Relaxed surfaces of IrPt7FO15 (R3)

Miller indices refer to the conventional cell with roughly a = 7.0 Å, c = 17.1 Å. A slab's termination, or an adsorbate's site, needn't be the most stable one. Unless it was free, the lattice is the bulk crystal's, which may come from another functional.

A (10-11) slab (2 F, 2 Ir, 30 O and 14 Pt atoms), relaxed in r2SCAN with the first 18 atoms held:
48
Lattice="6.9691 0 0 -3.4447 6.0583 0 0 0 24.8996" pbc="T T F"
O 3.505 0.029 10.866
Pt -0.003 1.963 11.008
Ir 3.502 2.017 11.04
Pt -1.684 5.029 11.03
Pt 1.811 5.088 11
O 3.529 4.022 11.167
O 0.657 0.333 12.001
O 5.232 2.177 12.022
F 1.14 3.391 12.014
O 2.835 1.606 12.89
O -0.951 4.608 12.877
O 1.816 5.679 12.926
O 3.56 4.017 13.842
O 0.068 2.004 13.872
Pt -1.679 3.007 13.893
Pt -3.405 6.035 13.889
Pt 0.081 6.037 13.886
Pt 1.816 3.003 13.951
O 2.492 2.656 7.224
O -1.729 3.812 7.215
O 2.863 5.63 7.173
O 0.027 2.027 7.909
O 3.487 0.004 7.953
Pt 5.287 0.946 8.119
Pt 1.817 1.104 8.209
Pt -0.057 4.034 8.181
Pt 3.529 4.05 8.184
O 1.757 4.317 9.14
O 4.214 2.383 9.195
O -2.331 5.472 9.176
O 5.901 0.624 10.054
O 1.769 1.887 10.083
O -0.536 3.667 10.111
O 1.789 0.243 14.811
O 4.708 1.309 14.796
O 0.805 4.448 14.936
O 2.576 2.533 15.74
O -1.629 3.813 15.772
O 2.982 5.732 15.803
Pt 5.228 1.085 16.736
Pt 3.522 3.98 16.731
Ir 0.14 4.073 16.7
Pt 1.774 1.02 16.792
O 0.059 2.089 16.922
O 0.073 6.051 17.004
O 4.196 2.402 17.731
O 1.78 4.155 17.668
F -2.439 5.454 17.825

A (10-11) slab (2 F, 2 Ir, 30 O and 14 Pt atoms), relaxed in r2SCAN with the first 18 atoms held:
48
Lattice="6.9691 0 0 -3.4447 6.0583 0 0 0 24.9549" pbc="T T F"
O 0.068 2.004 11.011
Pt -1.679 3.007 11.032
O 3.56 4.017 10.981
Pt -3.405 6.035 11.029
Pt 0.081 6.037 11.025
Pt 1.816 3.003 11.09
O 1.792 0.263 11.989
O 4.672 1.336 11.993
O 0.774 4.424 12.078
O 2.528 2.584 12.877
O -1.672 3.805 12.897
O 3.009 5.687 12.948
O 0.061 2.033 13.722
Pt 1.811 1.033 13.856
Pt 5.285 0.975 13.887
Ir 0.058 4.021 13.896
Pt 3.521 3.967 13.864
O 0.084 6.026 14.023
O 5.977 0.626 7.097
O 1.758 1.909 7.237
O -0.578 3.622 7.213
O 3.493 0.049 7.894
O 3.523 3.997 7.979
Pt -0.024 1.96 8.134
Pt 1.847 5.186 8.092
Ir 3.384 1.996 8.227
Pt -1.639 4.935 8.184
O 0.656 0.289 9.125
O 5.171 2.177 9.148
F 1.125 3.456 9.18
O 2.795 1.58 10.026
O -0.97 4.628 10.065
O 1.816 5.696 10.09
F -2.351 5.418 14.742
O 4.232 2.371 14.843
O 1.788 4.118 14.828
O 5.985 0.526 15.74
O 1.876 1.695 15.766
O -0.606 3.677 15.785
Pt 0.107 1.967 16.748
Pt 1.823 4.92 16.729
Pt 3.692 1.972 16.755
O 3.646 4.007 16.912
Pt -1.607 5.074 16.953
O 0.163 6.022 17.026
O 5.363 2.156 17.725
O 1.186 3.344 17.7
O 0.811 0.411 17.814

A (0001) slab (2 F, 2 Ir, 30 O and 14 Pt atoms), relaxed in r2SCAN with the first 18 atoms held:
48
Lattice="7.0088 0 0 -3.5044 6.0698 0 0 0 24.738" pbc="T T F"
O 0 4.047 10.802
Pt 3.504 2.023 10.973
Pt -0.005 2.086 10.98
Pt -1.695 5.031 10.98
Pt 1.7 5.022 10.98
F 0 0 11.064
O 4.691 0.669 11.904
O 1.738 1.673 11.904
O 4.084 3.728 11.904
O -0.709 2.473 12.834
O 1.717 4.219 12.834
O -1.008 5.447 12.834
O 0 0 13.633
Pt 1.75 1.015 13.808
Pt 5.254 1.008 13.808
O 3.504 2.023 13.843
Ir 0 4.047 13.836
Pt 3.509 4.046 13.808
O 1.679 0.157 7.176
O 6.033 1.375 7.176
O 2.801 4.537 7.176
O 3.504 2.023 7.829
O 0 4.047 7.912
Ir 0 0 8.106
Pt 3.404 0.002 8.121
Pt 5.305 2.947 8.121
Pt 1.804 3.121 8.121
O 0.706 1.634 9.118
O -2.443 4.641 9.118
O 1.736 5.865 9.118
O 2.898 0.367 10.038
O 5.242 2.326 10.038
O 2.373 3.377 10.038
O 0.934 2.61 14.773
O -1.711 3.956 14.773
O 0.777 5.574 14.773
O 1.813 0.312 15.697
O 5.832 1.414 15.697
O 2.869 4.344 15.697
Pt 0 0 16.663
Pt 3.625 0.095 16.672
Pt 1.774 2.883 16.672
Pt 5.114 3.092 16.672
F 0 4.047 16.786
O 3.504 2.023 17.014
O 0.644 1.628 17.615
O -2.417 4.699 17.615
O 1.773 5.813 17.615

A (2-1-16) slab (5 F, 5 Ir, 75 O and 35 Pt atoms), relaxed in r2SCAN with the first 37 atoms held:
120
Lattice="9.8839 0 0 -4.9139 11.0756 0 0 0 25.3452" pbc="T T F"
O 4.251 4.422 10.82
O -0.616 4.522 10.834
O 3.41 9.907 10.826
O -1.612 10.038 10.808
Pt 2.535 2.218 11.54
Pt 7.515 2.176 11.57
Pt 0.113 7.707 11.57
Pt 5.101 7.73 11.608
O 6.728 5.453 12.308
O 0.865 10.932 12.342
O -3.968 11.035 12.303
O 1.819 5.343 12.36
O 0.814 2.535 12.548
O -3.075 8.033 12.54
O 1.87 8.031 12.535
O 5.852 2.531 12.63
O 4.233 6.238 12.649
F 3.345 0.716 12.743
O 8.32 0.702 12.698
Ir 0.097 4.392 12.693
Pt 5.054 4.385 12.672
Pt -2.371 9.866 12.681
Pt 2.595 9.924 12.669
O -0.633 6.262 12.783
O 3.41 3.254 13.031
O 8.272 3.385 13.013
O -0.663 8.845 13.025
O 4.354 8.945 13.039
Pt -2.378 6.641 13.745
Pt 0.113 1.054 13.775
Pt 5.101 1.077 13.813
Pt 2.601 6.599 13.775
O 0.865 4.279 14.547
O 5.916 4.382 14.508
O 1.814 9.876 14.513
O -3.095 9.766 14.565
O 6.809 1.38 14.745
O 1.331 7.933 7.782
Pt 0.263 9.612 7.778
Pt 5.245 9.57 7.815
O 5.953 2.105 7.925
O 6.27 7.845 7.927
O 2.065 10.357 7.902
O 0.995 2.182 7.98
O 3.868 8.217 8.035
O -1.093 8.255 8.033
O -2.87 10.366 8.033
O 5.576 4.749 8.062
O 3.509 2.897 8.202
F 8.42 2.955 8.21
O 0.779 4.805 8.189
Pt 7.55 1.101 8.294
Pt -0.1 6.519 8.344
Pt 2.634 1.236 8.383
Ir 4.911 6.444 8.372
O 9.309 0.129 8.528
O 4.355 0.169 8.634
O -1.699 5.527 8.612
O 3.226 5.759 8.641
Pt 0.173 3.337 9.333
Pt 5.102 3.255 9.298
Pt 2.458 8.851 9.266
Pt -2.42 8.819 9.365
O 5.818 6.514 10.113
O 0.993 6.65 10.088
O 6.766 0.837 10.25
O 1.807 0.925 10.166
O 1.905 3.603 10.243
O 6.826 3.601 10.315
O 0.83 9.227 10.419
Ir 5.007 0.017 10.494
O -0.715 1.832 10.454
Pt 2.556 5.448 10.473
Pt -2.345 5.479 10.455
O -1.595 7.35 10.53
O -4.045 9.21 10.48
Pt -4.86 11.063 10.469
O 4.328 1.863 10.606
F 3.321 7.365 10.572
O 1.899 1.369 14.706
O 5.712 6.959 14.699
O 0.901 6.934 14.832
Pt 2.563 3.249 14.86
Pt 7.484 3.192 14.877
F -1.566 5.101 14.879
O 3.345 5.115 14.892
Pt 0.15 8.809 14.901
Ir 5.062 8.806 14.919
O -0.591 10.69 14.98
O 4.378 10.673 15.015
O -0.617 2.319 15.166
O 4.406 2.38 15.208
O 3.344 7.863 15.182
O -1.481 7.663 15.251
Pt 7.571 0.004 15.999
Pt 4.992 5.492 16
Pt -2.304 11.025 16.027
Pt 0.136 5.484 16.085
O 5.673 8.68 16.681
O 0.854 8.823 16.736
O 1.95 3.047 16.767
O 6.804 3.053 16.764
Pt 0.208 2.005 16.964
Ir 5.069 1.992 16.994
Pt 2.374 7.72 17.035
Pt -2.54 7.81 16.988
O 1.028 0.307 17.103
O 6.056 0.48 17.167
O -1.714 9.554 17.195
F 3.275 9.575 17.213
O 6.381 6.05 17.258
O 3.48 1.144 17.369
O 8.453 1.085 17.379
O -0.364 3.918 17.375
O 4.574 3.907 17.382
O 1.437 6.053 17.411
Pt 2.811 4.696 17.545
Pt 7.737 4.693 17.507
O -1.066 6.376 17.533
O 3.884 6.387 17.521

A (01-12) slab (3 F, 3 Ir, 45 O and 21 Pt atoms), relaxed in r2SCAN with the first 24 atoms held:
72
Lattice="6.9691 0 0 0 7.0088 0 0 0 28.3279" pbc="T T F"
O 1.227 3.504 12.125
O 3.592 4.691 12.102
F 4.665 0 12.158
O 0.084 1.056 12.183
Pt 1.841 1.75 12.925
Pt 1.845 5.254 12.931
Pt 5.336 1.809 12.955
Pt 5.341 5.205 12.963
O 2.573 0 13.65
O 3.585 2.496 13.693
O 6.052 3.504 13.654
O 0.115 5.88 13.726
O 5.34 0.58 14.552
O 0.737 1.747 14.597
O 1.852 4.195 14.661
O 4.298 5.221 14.693
Pt 0.119 0 15.4
Pt 3.605 0.004 15.399
Pt 0.077 3.499 15.353
Ir 3.582 3.504 15.415
O 5.312 2.795 16.114
O 2.915 1.758 16.151
O 6.534 5.242 16.226
O 1.872 6.391 16.189
O 0.222 1.39 7.148
F 1.438 3.633 7.071
O 5.016 0.088 7.152
O 3.627 4.945 7.161
Pt 5.549 1.76 8.007
Pt 1.915 1.864 7.954
Pt 1.99 5.377 8.005
Pt 5.312 5.455 8.008
O 2.646 0.106 8.605
O 3.685 2.495 8.646
O 6.071 3.58 8.69
O 0.146 6.041 8.746
O 1.821 4.064 9.61
O 4.286 5.246 9.739
O 5.305 0.783 9.815
O 0.816 1.726 9.852
Pt 3.523 0.013 10.388
Pt 3.583 3.498 10.428
Ir 0.077 0.039 10.451
Pt 0.097 3.523 10.452
O 1.797 6.292 11.135
O 6.411 5.293 11.234
O 3.023 1.742 11.273
O 5.327 2.943 11.277
O 0.155 1.206 17.028
O 4.748 0.01 17.072
F 1.237 3.507 17.113
O 3.616 4.577 17.131
Pt 1.908 1.69 17.914
Pt 5.383 1.751 17.875
Pt 1.923 5.325 17.913
Pt 5.356 5.277 17.88
O 6.125 3.514 18.512
O 3.636 2.439 18.589
O 0.157 6.095 18.572
O 2.624 7.006 18.604
O 1.983 4.221 19.618
O 4.363 5.333 19.642
O 5.496 0.756 19.669
O 0.885 1.749 19.659
Pt 3.851 3.504 20.335
Pt 0.186 3.654 20.319
Ir 0.332 6.96 20.33
Pt 3.718 0.187 20.387
O 6.697 5.37 21.075
O 3.325 1.848 21.202
O 5.494 3.149 21.184
O 1.932 6.792 21.168
